Computed properties of Fr2MnI5Cl (I4mm)

This crystal was modelled from Fr2MnCl6 (Fm-3m; itself a constructed crystal) by replacing 83.3% of the Cl by I in an ordered pattern.

We optimised the atoms and lattice with plane-wave r2SCAN in our DFT code, keeping the symmetry. For comparison we relaxed it with the hybrid HSE06 (our DFT code) and PBEsol (our DFT code).

Computing times, on virtual CPUs of a shared AMD EPYC server
Method | k-points | One run
r2SCAN (our DFT code) | 5×5×5 | 2.6 min on 2 CPUs
PBEsol (our DFT code) | 5×5×5 | 2.6 min on 1 CPU
LAK (VASP) | 5×5×5 | not given
MGGAC (VASP) | 5×5×5 | not given
HSE06 (our DFT code) | 2×2×2 | 93 s on 2 CPUs
One run is the wall time to compute the 9-atom cell from scratch, at fixed geometry with those k-points, plus any analysis of its bands, orbitals and charges, which differs between methods. Semilocal runs correct the energies, forces and stresses of HSE06 (our DFT code) for a coarse k-mesh, and a single run's time leaves them out.

The formation energy's elemental references include the I2 molecule and antiferromagnetic fcc Mn. Bulk Fr2MnI5Cl was computed with parallel spins. At its relaxed geometry under PBEsol, the lower of two antiparallel starts ends within 15 meV per magnetic atom, so the true order is left open. A review of the runs doubts the band gap from HSE06 (our DFT code) and HISS (our DFT code), as the run may have ended in a false, metastable or unconverged electronic or spin state.

The crystal is tetragonal (I4mm). Its primitive cell in POSCAR format:
Fr2MnI5Cl
1.0
0 5.8592 5.7017
5.7017 0 5.7017
5.7017 5.8592 0
I Cl Mn Fr
5 1 1 2
Direct
0.7567 0.2433 0.2377
0.2377 0.7623 0.7567
0.2246 0.7754 0.2246
0.2377 0.2433 0.7567
0.7567 0.7623 0.2377
0.7973 0.2027 0.7973
0.9925 0.0075 0.9925
0.2485 0.2515 0.2485
0.7485 0.7515 0.7485

At 0 K, r2SCAN finds no imaginary vibration at the zone centre. Its r2SCAN energy of mixing from Fr2MnCl6 and Fr2MnI6 in the Fm-3m structure is +7 meV/atom.

Formation energy (eV/atom): r2SCAN gives −1.301, HSE06 gives −1.123, PBEsol gives −1.118
Spin moment per atom (μB): r2SCAN gives 0.34, HSE06 gives 0.33, PBEsol gives 0.34
Volume per atom (Å³): r2SCAN gives 42.33, HSE06 gives 43.35, PBEsol gives 39.07
Bulk modulus (GPa): PBEsol gives 10

It has no band gap in r2SCAN. It has none in HSE06 either. The hybrid HISS in our DFT code has no result, as its electronic state failed the program's own checks.